Relaxed structures from a DFT study of the etch step *HfCl3 + *O + HF(g) + HF(g) → *HfCl3-F + *O-H + HF(g) (HF splitting its H-F bond over HfCl3 and O, with a second HF as the proton's relay) on chlorinated monoclinic HfO2(-111), with 2.3 terminal Cl and 6.9 bridging Cl per nm²

They can include metastable forms and reference structures, such as a clean host or a free molecule. Learned potentials proposed many of the starting structures, and made any amorphous part.

A slab (Cl24F2H2Hf36O60), relaxed in r2SCAN+rVV10 with the first 42 atoms held:
124
Lattice="11.8704 0 0 -4.9449 11.0328 0 0 0 27.5" pbc="T T F"
Cl 4.511 2.11 6
Cl -1.092 5.788 6.001
Cl 5.171 9.465 6
Cl -0.351 2.509 6.469
Cl 5.913 6.187 6.468
Cl 0.31 9.863 6.469
Cl 7.944 3.608 6.684
Cl 2.34 7.286 6.684
Cl -3.265 10.963 6.684
Cl 7.888 0.628 6.99
Cl 2.283 4.305 6.99
Cl -3.322 7.982 6.99
O 10.39 0.469 8.192
Hf 9.594 2.335 8.177
O 4.785 4.146 8.191
Hf 3.989 6.012 8.177
O -0.821 7.824 8.192
Hf -1.616 9.69 8.177
Hf 3.752 2.41 8.281
Hf -1.853 6.087 8.281
Hf 4.413 9.765 8.281
O 4.139 0.48 8.472
O -1.466 4.158 8.473
O 4.799 7.835 8.473
Hf 6.124 0.074 8.667
Hf 0.519 3.752 8.666
Hf 6.784 7.429 8.666
O 1.78 2.051 8.759
O 8.045 5.729 8.76
O 2.44 9.406 8.759
Hf 0.452 0.42 8.874
Hf 6.717 4.098 8.874
Hf 1.112 7.775 8.874
O 5.896 2.092 9.122
O 0.29 5.77 9.121
O 6.556 9.447 9.121
O -0.585 2.196 9.509
O 5.681 5.873 9.509
O 0.076 9.551 9.509
O 8.383 2.891 9.671
O 2.777 6.569 9.671
O -2.828 10.246 9.671
O 3.759 2.918 10.391
O -1.839 6.599 10.386
O 4.42 10.283 10.375
O 1.027 3.864 10.747
O 7.28 7.543 10.74
O 6.618 0.194 10.75
O 0.231 0.294 10.985
O 6.494 3.97 10.982
O 0.886 7.643 10.99
Hf 5.44 2.034 11.28
Hf -0.154 5.707 11.278
Hf 6.096 9.387 11.273
O -1.404 4.09 11.44
O 4.845 7.763 11.44
O 4.194 0.407 11.455
Hf -0.267 2.313 11.631
Hf 5.986 5.991 11.62
Hf 8.536 3.491 11.653
Hf 2.919 7.154 11.664
Hf 0.375 9.683 11.653
Hf -2.682 10.838 11.678
O 9.678 1.697 11.832
O 4.063 5.367 11.823
O -1.539 9.041 11.856
Hf 8.43 0.067 11.962
Hf 2.826 3.73 11.989
Hf -2.792 7.417 11.96
O 1.763 1.812 12.31
O 8.024 5.506 12.281
O 2.397 9.187 12.286
O 7.25 1.925 12.491
O 1.634 5.574 12.521
O -3.976 9.267 12.487
O 4.497 2.831 12.885
O -1.101 6.519 12.886
O 5.14 10.178 12.865
O -0.11 2.919 13.64
O 6.155 6.597 13.63
O 8.872 3.618 13.734
O 3.235 7.263 13.743
O 0.483 10.244 13.722
O -2.342 10.923 13.771
O 7.984 0.013 14.117
O -3.205 7.373 14.117
O 2.38 3.659 14.163
O 0.176 0.073 14.434
Hf 1.558 1.658 14.434
Hf 7.813 5.368 14.402
Hf 2.198 9.045 14.394
Hf 7.756 2.042 14.525
O 6.488 3.756 14.467
O 0.869 7.409 14.494
Hf -3.491 9.391 14.54
Hf 2.138 5.687 14.571
O 9.728 1.636 14.799
O 4.124 5.286 14.771
Hf -1.099 7.05 14.94
Hf 4.52 3.357 14.988
O -1.517 8.977 14.989
Hf 5.147 10.729 14.965
Hf -1.347 3.461 15.129
O -2.15 5.333 15.146
Hf 4.899 7.123 15.116
O 4.098 8.989 15.12
O 3.481 1.609 15.165
Hf -0.694 10.789 15.321
Cl 6.085 1.487 16.207
Cl 6.612 8.77 16.192
Cl 0.374 5.184 16.262
Cl 0.304 2.218 16.601
Cl 6.575 5.825 16.59
Cl 1.132 9.479 16.618
Cl -2.94 10.641 16.708
Cl 8.615 3.267 16.805
Cl 3.028 6.873 16.819
Cl 3.845 3.664 17.286
Cl 4.548 11.025 17.288
Cl -1.859 7.255 17.374
F 4.349 0.299 17.765
H -0.814 10.583 18.354
H -1.354 8.662 18.524
F -1.102 9.393 19.117

A slab (Cl24F2H2Hf36O60), relaxed in r2SCAN+rVV10 with the first 42 atoms held:
124
Lattice="11.8704 0 0 -4.9449 11.0328 0 0 0 27.5" pbc="T T F"
Cl 4.511 2.11 6
Cl -1.092 5.788 6.001
Cl 5.171 9.465 6
Cl -0.351 2.509 6.469
Cl 5.913 6.187 6.468
Cl 0.31 9.863 6.469
Cl 7.944 3.608 6.684
Cl 2.34 7.286 6.684
Cl -3.265 10.963 6.684
Cl 7.888 0.628 6.99
Cl 2.283 4.305 6.99
Cl -3.322 7.982 6.99
O 10.39 0.469 8.192
Hf 9.594 2.335 8.177
O 4.785 4.146 8.191
Hf 3.989 6.012 8.177
O -0.821 7.824 8.192
Hf -1.616 9.69 8.177
Hf 3.752 2.41 8.281
Hf -1.853 6.087 8.281
Hf 4.413 9.765 8.281
O 4.139 0.48 8.472
O -1.466 4.158 8.473
O 4.799 7.835 8.473
Hf 6.124 0.074 8.667
Hf 0.519 3.752 8.666
Hf 6.784 7.429 8.666
O 1.78 2.051 8.759
O 8.045 5.729 8.76
O 2.44 9.406 8.759
Hf 0.452 0.42 8.874
Hf 6.717 4.098 8.874
Hf 1.112 7.775 8.874
O 5.896 2.092 9.122
O 0.29 5.77 9.121
O 6.556 9.447 9.121
O -0.585 2.196 9.509
O 5.681 5.873 9.509
O 0.076 9.551 9.509
O 8.383 2.891 9.671
O 2.777 6.569 9.671
O -2.828 10.246 9.671
O 3.758 2.92 10.389
O -1.843 6.597 10.389
O 4.419 10.277 10.388
O 6.623 0.19 10.748
O 1.019 3.868 10.747
O 7.284 7.546 10.746
O 0.231 0.29 10.985
O 6.494 3.965 10.985
O 0.889 7.643 10.986
Hf 5.437 2.033 11.284
Hf -0.161 5.707 11.279
Hf 6.095 9.39 11.284
O 4.191 0.408 11.454
O -1.412 4.089 11.453
O 4.852 7.765 11.452
Hf -0.272 2.315 11.624
Hf 5.991 5.992 11.621
Hf 0.388 9.67 11.623
Hf 8.528 3.476 11.667
Hf 2.921 7.154 11.669
Hf -2.683 10.832 11.669
O 9.673 1.692 11.826
O 4.066 5.369 11.822
O -1.539 9.044 11.833
Hf 8.429 0.063 11.982
Hf 2.826 3.741 11.985
Hf -2.79 7.42 11.973
O 1.756 1.817 12.299
O 8.023 5.496 12.291
O 2.415 9.177 12.295
O 7.239 1.907 12.517
O 1.633 5.583 12.519
O -3.975 9.266 12.518
O 4.496 2.845 12.883
O -1.106 6.525 12.883
O 5.16 10.205 12.882
O -0.123 2.905 13.642
O 6.149 6.579 13.637
O 0.534 10.255 13.645
O 8.844 3.584 13.749
O 3.239 7.262 13.747
O -2.362 10.931 13.755
O 7.975 0.001 14.146
O -3.23 7.358 14.129
O 2.366 3.678 14.152
Hf 1.55 1.677 14.414
Hf 7.808 5.352 14.407
Hf 2.211 9.031 14.413
O 0.212 0.059 14.517
O 6.475 3.731 14.507
O 0.868 7.414 14.489
Hf 7.734 2.021 14.575
Hf 2.13 5.698 14.584
Hf -3.476 9.375 14.575
O 9.72 1.625 14.808
O 4.118 5.297 14.782
O -1.492 8.971 14.843
Hf -1.1 7.039 14.946
Hf 4.502 3.369 14.995
Hf 5.163 10.726 14.994
O 3.469 1.626 15.107
Hf -1.35 3.445 15.139
O -2.141 5.307 15.1
Hf 4.911 7.12 15.132
O 4.13 8.985 15.103
Hf -0.688 10.798 15.143
Cl 5.988 1.46 16.272
Cl 0.356 5.194 16.281
Cl 6.644 8.821 16.266
Cl 0.329 2.197 16.605
Cl 6.567 5.838 16.599
Cl 0.97 9.505 16.608
Cl 8.591 3.265 16.808
Cl 2.995 6.935 16.787
Cl -2.617 10.627 16.822
Cl 3.769 3.675 17.274
Cl -2.03 7.287 17.254
Cl 4.44 11.022 17.282
H -1.237 8.531 18.618
F 0.958 6.939 19.05
H 0.442 7.686 19.283
F -0.699 8.928 19.292

A slab (Cl24F2H2Hf36O60), relaxed in r2SCAN+rVV10 with the first 42 atoms held:
124
Lattice="11.8704 0 0 -4.9449 11.0328 0 0 0 27.5" pbc="T T F"
Cl 4.511 2.11 6
Cl -1.092 5.788 6.001
Cl 5.171 9.465 6
Cl -0.351 2.509 6.469
Cl 5.913 6.187 6.468
Cl 0.31 9.863 6.469
Cl 7.944 3.608 6.684
Cl 2.34 7.286 6.684
Cl -3.265 10.963 6.684
Cl 7.888 0.628 6.99
Cl 2.283 4.305 6.99
Cl -3.322 7.982 6.99
O 10.39 0.469 8.192
Hf 9.594 2.335 8.177
O 4.785 4.146 8.191
Hf 3.989 6.012 8.177
O -0.821 7.824 8.192
Hf -1.616 9.69 8.177
Hf 3.752 2.41 8.281
Hf -1.853 6.087 8.281
Hf 4.413 9.765 8.281
O 4.139 0.48 8.472
O -1.466 4.158 8.473
O 4.799 7.835 8.473
Hf 6.124 0.074 8.667
Hf 0.519 3.752 8.666
Hf 6.784 7.429 8.666
O 1.78 2.051 8.759
O 8.045 5.729 8.76
O 2.44 9.406 8.759
Hf 0.452 0.42 8.874
Hf 6.717 4.098 8.874
Hf 1.112 7.775 8.874
O 5.896 2.092 9.122
O 0.29 5.77 9.121
O 6.556 9.447 9.121
O -0.585 2.196 9.509
O 5.681 5.873 9.509
O 0.076 9.551 9.509
O 8.383 2.891 9.671
O 2.777 6.569 9.671
O -2.828 10.246 9.671
O 3.761 2.921 10.391
O -1.844 6.6 10.388
O 4.419 10.276 10.385
O 6.623 0.19 10.748
O 1.022 3.868 10.746
O 7.282 7.546 10.746
O 0.23 0.291 10.985
O 6.493 3.966 10.985
O 0.89 7.644 10.987
Hf 5.442 2.029 11.279
Hf -0.164 5.71 11.28
Hf 6.098 9.388 11.281
O 4.194 0.409 11.45
O -1.41 4.088 11.447
O 4.85 7.763 11.449
Hf -0.273 2.314 11.625
Hf 5.99 5.992 11.623
Hf 0.386 9.673 11.632
Hf 8.53 3.482 11.663
Hf 2.921 7.155 11.67
Hf -2.682 10.835 11.669
O 9.673 1.693 11.828
O 4.065 5.365 11.832
O -1.537 9.047 11.832
Hf 8.431 0.06 11.979
Hf 2.818 3.737 11.98
Hf -2.787 7.421 11.975
O 1.757 1.82 12.297
O 8.021 5.501 12.289
O 2.41 9.176 12.302
O 7.242 1.912 12.507
O 1.631 5.582 12.518
O -3.97 9.269 12.507
O 4.494 2.83 12.889
O -1.108 6.523 12.883
O 5.156 10.196 12.877
O -0.116 2.911 13.641
O 6.139 6.578 13.64
O 8.854 3.595 13.742
O 0.525 10.261 13.659
O 3.241 7.257 13.75
O -2.354 10.947 13.754
O 7.979 0.005 14.139
O 2.378 3.675 14.148
O -3.234 7.36 14.136
Hf 1.55 1.673 14.418
Hf 7.813 5.359 14.408
Hf 2.202 9.036 14.421
O 0.203 0.063 14.491
O 6.477 3.742 14.484
O 0.868 7.413 14.498
Hf 7.744 2.027 14.555
Hf 2.131 5.699 14.576
Hf -3.479 9.383 14.569
O 9.726 1.628 14.799
O 4.115 5.288 14.824
O -1.493 8.973 14.825
Hf 4.51 3.359 14.962
Hf -1.101 7.045 14.962
Hf 5.159 10.727 14.987
Hf -1.349 3.449 15.135
O -2.14 5.312 15.113
Hf 4.908 7.123 15.138
O 4.12 8.988 15.104
O 3.456 1.631 15.165
Hf -0.696 10.796 15.176
Cl 6.011 1.475 16.229
Cl 6.631 8.81 16.247
Cl 0.374 5.164 16.268
Cl 0.321 2.182 16.606
Cl 6.583 5.84 16.601
Cl 0.972 9.524 16.62
Cl 8.595 3.262 16.801
Cl 2.985 6.943 16.795
Cl -2.695 10.582 16.771
Cl 3.812 3.701 17.314
Cl -1.896 7.332 17.288
Cl 4.461 11.025 17.279
H 4.024 1.862 18.261
F 4.231 0.967 18.472
H -0.187 7.182 18.549
F 0.662 7.016 18.906

A slab (Cl24F2H2Hf36O60), relaxed in r2SCAN+rVV10 with the first 42 atoms held:
124
Lattice="11.8704 0 0 -4.9449 11.0328 0 0 0 27.5" pbc="T T F"
Cl 4.511 2.11 6
Cl -1.092 5.788 6.001
Cl 5.171 9.465 6
Cl -0.351 2.509 6.469
Cl 5.913 6.187 6.468
Cl 0.31 9.863 6.469
Cl 7.944 3.608 6.684
Cl 2.34 7.286 6.684
Cl -3.265 10.963 6.684
Cl 7.888 0.628 6.99
Cl 2.283 4.305 6.99
Cl -3.322 7.982 6.99
O 10.39 0.469 8.192
Hf 9.594 2.335 8.177
O 4.785 4.146 8.191
Hf 3.989 6.012 8.177
O -0.821 7.824 8.192
Hf -1.616 9.69 8.177
Hf 3.752 2.41 8.281
Hf -1.853 6.087 8.281
Hf 4.413 9.765 8.281
O 4.139 0.48 8.472
O -1.466 4.158 8.473
O 4.799 7.835 8.473
Hf 6.124 0.074 8.667
Hf 0.519 3.752 8.666
Hf 6.784 7.429 8.666
O 1.78 2.051 8.759
O 8.045 5.729 8.76
O 2.44 9.406 8.759
Hf 0.452 0.42 8.874
Hf 6.717 4.098 8.874
Hf 1.112 7.775 8.874
O 5.896 2.092 9.122
O 0.29 5.77 9.121
O 6.556 9.447 9.121
O -0.585 2.196 9.509
O 5.681 5.873 9.509
O 0.076 9.551 9.509
O 8.383 2.891 9.671
O 2.777 6.569 9.671
O -2.828 10.246 9.671
O 3.763 2.921 10.39
O -1.846 6.601 10.387
O 4.42 10.277 10.385
O 6.624 0.191 10.747
O 1.021 3.867 10.746
O 7.282 7.545 10.747
O 0.23 0.29 10.985
O 6.493 3.966 10.986
O 0.89 7.645 10.986
Hf 5.445 2.028 11.278
Hf -0.169 5.713 11.284
Hf 6.099 9.387 11.282
O 4.194 0.411 11.447
O -1.412 4.087 11.448
O 4.85 7.763 11.449
Hf -0.273 2.314 11.624
Hf 5.992 5.992 11.623
Hf 0.386 9.673 11.631
Hf 8.529 3.48 11.666
Hf 2.922 7.155 11.668
Hf -2.682 10.835 11.669
O 9.672 1.692 11.829
O 4.066 5.363 11.833
O -1.537 9.049 11.83
Hf 8.431 0.061 11.979
Hf 2.815 3.738 11.975
Hf -2.781 7.42 11.98
O 1.756 1.82 12.295
O 8.021 5.5 12.292
O 2.411 9.176 12.296
O 7.239 1.911 12.511
O 1.632 5.583 12.516
O -3.969 9.268 12.509
O 4.494 2.83 12.89
O -1.11 6.521 12.881
O 5.156 10.198 12.877
O -0.117 2.908 13.642
O 6.139 6.579 13.641
O 8.851 3.591 13.746
O 3.242 7.254 13.75
O 0.527 10.268 13.654
O -2.354 10.952 13.754
O 7.978 0.005 14.141
O 2.379 3.674 14.141
O -3.234 7.359 14.143
Hf 1.548 1.672 14.416
Hf 7.817 5.359 14.409
Hf 2.204 9.035 14.415
O 0.203 0.061 14.488
O 6.475 3.743 14.482
O 0.869 7.409 14.503
Hf 7.738 2.024 14.565
Hf 2.128 5.699 14.569
Hf -3.476 9.383 14.568
O 9.722 1.626 14.801
O 4.112 5.288 14.836
O -1.489 8.981 14.809
Hf 4.507 3.355 14.948
Hf -1.102 7.051 14.994
Hf 5.159 10.726 14.987
Hf -1.351 3.446 15.134
O -2.137 5.31 15.112
Hf 4.911 7.121 15.136
O 4.124 8.984 15.1
O 3.451 1.633 15.174
Hf -0.692 10.796 15.178
Cl 5.991 1.497 16.249
Cl 6.634 8.812 16.249
Cl 0.388 5.141 16.266
Cl 0.313 2.167 16.608
Cl 6.583 5.841 16.604
Cl 1.008 9.533 16.594
Cl 8.592 3.266 16.802
Cl 2.983 6.95 16.807
Cl -2.691 10.583 16.773
Cl 3.793 3.738 17.316
Cl -1.8 7.348 17.288
Cl 4.447 11.018 17.279
F 4.608 0.254 18.568
H 2.952 2.45 18.559
H 3.88 0.737 18.927
F 2.672 1.774 19.171

A slab (Cl24FHHf36O60), relaxed in r2SCAN+rVV10 with the first 42 atoms held:
122
Lattice="11.8704 0 0 -4.9449 11.0328 0 0 0 27.5" pbc="T T F"
Cl 4.511 2.11 6
Cl -1.092 5.788 6.001
Cl 5.171 9.465 6
Cl -0.351 2.509 6.469
Cl 5.913 6.187 6.468
Cl 0.31 9.863 6.469
Cl 7.944 3.608 6.684
Cl 2.34 7.286 6.684
Cl -3.265 10.963 6.684
Cl 7.888 0.628 6.99
Cl 2.283 4.305 6.99
Cl -3.322 7.982 6.99
O 10.39 0.469 8.192
Hf 9.594 2.335 8.177
O 4.785 4.146 8.191
Hf 3.989 6.012 8.177
O -0.821 7.824 8.192
Hf -1.616 9.69 8.177
Hf 3.752 2.41 8.281
Hf -1.853 6.087 8.281
Hf 4.413 9.765 8.281
O 4.139 0.48 8.472
O -1.466 4.158 8.473
O 4.799 7.835 8.473
Hf 6.124 0.074 8.667
Hf 0.519 3.752 8.666
Hf 6.784 7.429 8.666
O 1.78 2.051 8.759
O 8.045 5.729 8.76
O 2.44 9.406 8.759
Hf 0.452 0.42 8.874
Hf 6.717 4.098 8.874
Hf 1.112 7.775 8.874
O 5.896 2.092 9.122
O 0.29 5.77 9.121
O 6.556 9.447 9.121
O -0.585 2.196 9.509
O 5.681 5.873 9.509
O 0.076 9.551 9.509
O 8.383 2.891 9.671
O 2.777 6.569 9.671
O -2.828 10.246 9.671
O 3.768 2.931 10.399
O -1.84 6.615 10.394
O 4.421 10.278 10.386
O 6.63 0.191 10.748
O 1.019 3.881 10.744
O 7.282 7.541 10.743
O 0.225 0.296 10.988
O 6.501 3.974 10.996
O 0.897 7.635 10.986
Hf 5.437 2.024 11.297
Hf -0.171 5.719 11.298
Hf 6.107 9.39 11.287
O 4.206 0.404 11.427
O -1.418 4.1 11.455
O 4.853 7.763 11.47
Hf -0.273 2.326 11.62
Hf 6.004 5.996 11.627
Hf 0.401 9.655 11.583
Hf 8.528 3.487 11.67
Hf 2.933 7.139 11.673
Hf -2.68 10.86 11.675
O 9.667 1.704 11.831
O 4.077 5.361 11.835
O -1.531 9.063 11.875
Hf 8.437 0.063 11.979
Hf 2.823 3.728 11.988
Hf -2.775 7.435 11.989
O 1.746 1.858 12.27
O 8.036 5.521 12.318
O 2.42 9.175 12.29
O 7.235 1.916 12.514
O 1.633 5.559 12.549
O -3.986 9.256 12.507
O 4.462 2.777 12.923
O -1.082 6.561 12.896
O 5.146 10.202 12.884
O -0.132 2.906 13.637
O 0.47 10.083 13.641
O 6.171 6.573 13.654
O -2.468 10.994 13.693
O 8.832 3.605 13.761
O 3.221 7.232 13.762
H -0.398 9.823 14.045
O 2.975 11.032 14.14
O 2.387 3.617 14.196
O -3.13 7.461 14.173
Hf 1.554 1.663 14.408
Hf 7.802 5.356 14.436
Hf 2.199 9.01 14.411
O 6.455 3.73 14.519
O 0.166 0.082 14.553
Hf 7.717 2.025 14.566
Hf 2.124 5.665 14.599
O 0.857 7.419 14.568
Hf -3.439 9.474 14.564
O 9.691 1.627 14.815
O 4.115 5.237 14.791
Hf 4.467 3.285 15.027
Hf -1.128 7.145 15.034
Hf 5.134 10.718 14.997
Hf -1.361 3.471 15.126
O -2.138 5.368 15.112
Hf 4.891 7.089 15.128
O 4.1 8.968 15.121
O -1.432 9.224 15.136
O 3.406 1.481 15.391
Cl 6.603 8.717 16.136
Cl 0.353 5.171 16.272
Cl 6.071 1.558 16.379
Hf -0.881 10.883 16.398
Cl 0.307 2.224 16.589
Cl 6.564 5.806 16.62
Cl 1.247 9.533 16.705
Cl 8.637 3.298 16.823
Cl 3.019 6.865 16.829
Cl -3.168 10.528 17.055
Cl 3.769 3.689 17.312
Cl 4.581 11.012 17.321
Cl -1.728 7.374 17.375
F 4.277 0.181 18.234

A slab (Cl24FHHf36O60), relaxed in r2SCAN+rVV10 with the first 42 atoms held:
122
Lattice="11.8704 0 0 -4.9449 11.0328 0 0 0 27.5" pbc="T T F"
Cl 4.511 2.11 6
Cl -1.092 5.788 6.001
Cl 5.171 9.465 6
Cl -0.351 2.509 6.469
Cl 5.913 6.187 6.468
Cl 0.31 9.863 6.469
Cl 7.944 3.608 6.684
Cl 2.34 7.286 6.684
Cl -3.265 10.963 6.684
Cl 7.888 0.628 6.99
Cl 2.283 4.305 6.99
Cl -3.322 7.982 6.99
O 10.39 0.469 8.192
Hf 9.594 2.335 8.177
O 4.785 4.146 8.191
Hf 3.989 6.012 8.177
O -0.821 7.824 8.192
Hf -1.616 9.69 8.177
Hf 3.752 2.41 8.281
Hf -1.853 6.087 8.281
Hf 4.413 9.765 8.281
O 4.139 0.48 8.472
O -1.466 4.158 8.473
O 4.799 7.835 8.473
Hf 6.124 0.074 8.667
Hf 0.519 3.752 8.666
Hf 6.784 7.429 8.666
O 1.78 2.051 8.759
O 8.045 5.729 8.76
O 2.44 9.406 8.759
Hf 0.452 0.42 8.874
Hf 6.717 4.098 8.874
Hf 1.112 7.775 8.874
O 5.896 2.092 9.122
O 0.29 5.77 9.121
O 6.556 9.447 9.121
O -0.585 2.196 9.509
O 5.681 5.873 9.509
O 0.076 9.551 9.509
O 8.383 2.891 9.671
O 2.777 6.569 9.671
O -2.828 10.246 9.671
O 3.767 2.914 10.402
O -1.841 6.61 10.384
O 4.428 10.282 10.368
O 6.617 0.199 10.75
O 1.03 3.866 10.743
O 7.282 7.549 10.745
O 0.227 0.291 10.979
O 6.485 3.965 10.986
O 0.884 7.64 10.996
Hf 5.452 2.017 11.272
Hf -0.164 5.72 11.285
Hf 6.103 9.384 11.271
O -1.407 4.089 11.425
O 4.843 7.756 11.432
O 4.198 0.406 11.451
Hf -0.283 2.312 11.613
Hf 8.534 3.499 11.65
Hf 5.987 5.993 11.619
Hf 2.919 7.149 11.662
Hf 0.378 9.686 11.688
Hf -2.676 10.844 11.682
O 9.671 1.697 11.833
O 4.067 5.34 11.836
O -1.54 9.055 11.87
Hf 8.434 0.056 11.952
Hf 2.802 3.723 11.975
Hf -2.779 7.424 11.972
O 1.737 1.82 12.287
O 8.025 5.513 12.271
O 2.419 9.178 12.256
O 7.248 1.93 12.478
O 1.631 5.56 12.523
O -3.961 9.291 12.487
O 4.459 2.736 12.929
O -1.109 6.513 12.885
O 5.142 10.169 12.855
O -0.125 2.912 13.639
O 6.151 6.604 13.621
O 8.884 3.63 13.727
O 3.23 7.245 13.737
O 0.508 10.205 13.733
O -2.327 11.025 13.814
O 8 0.021 14.099
O -3.21 7.386 14.127
O 2.395 3.637 14.156
O 0.151 0.084 14.406
Hf 1.47 1.663 14.397
O 6.491 3.785 14.399
Hf 7.825 5.395 14.392
Hf 2.175 9.041 14.377
Hf 7.77 2.045 14.496
O 0.871 7.383 14.519
Hf -3.476 9.419 14.541
Hf 2.133 5.681 14.565
O 9.729 1.64 14.803
O 4.139 5.275 14.763
Hf 4.557 3.389 14.898
O -1.508 8.987 14.937
Hf -1.1 7.054 15.012
Hf 5.123 10.722 14.96
Hf -1.362 3.471 15.144
Hf 4.893 7.136 15.107
O 4.084 8.986 15.102
O -2.154 5.336 15.158
O 3.335 1.639 15.484
Hf -0.696 10.706 15.528
Cl 6.077 1.539 16.141
Cl 6.587 8.746 16.143
Cl 0.399 5.125 16.257
H 3.287 1.958 16.432
Cl 0.285 2.182 16.604
Cl 6.578 5.814 16.576
Cl 1.299 9.482 16.614
Cl -3.05 10.532 16.74
Cl 8.606 3.265 16.801
Cl 3.06 6.824 16.823
Cl 3.872 3.661 17.294
Cl 4.56 11.016 17.286
F 4.327 0.096 17.42
Cl -1.648 7.351 17.352
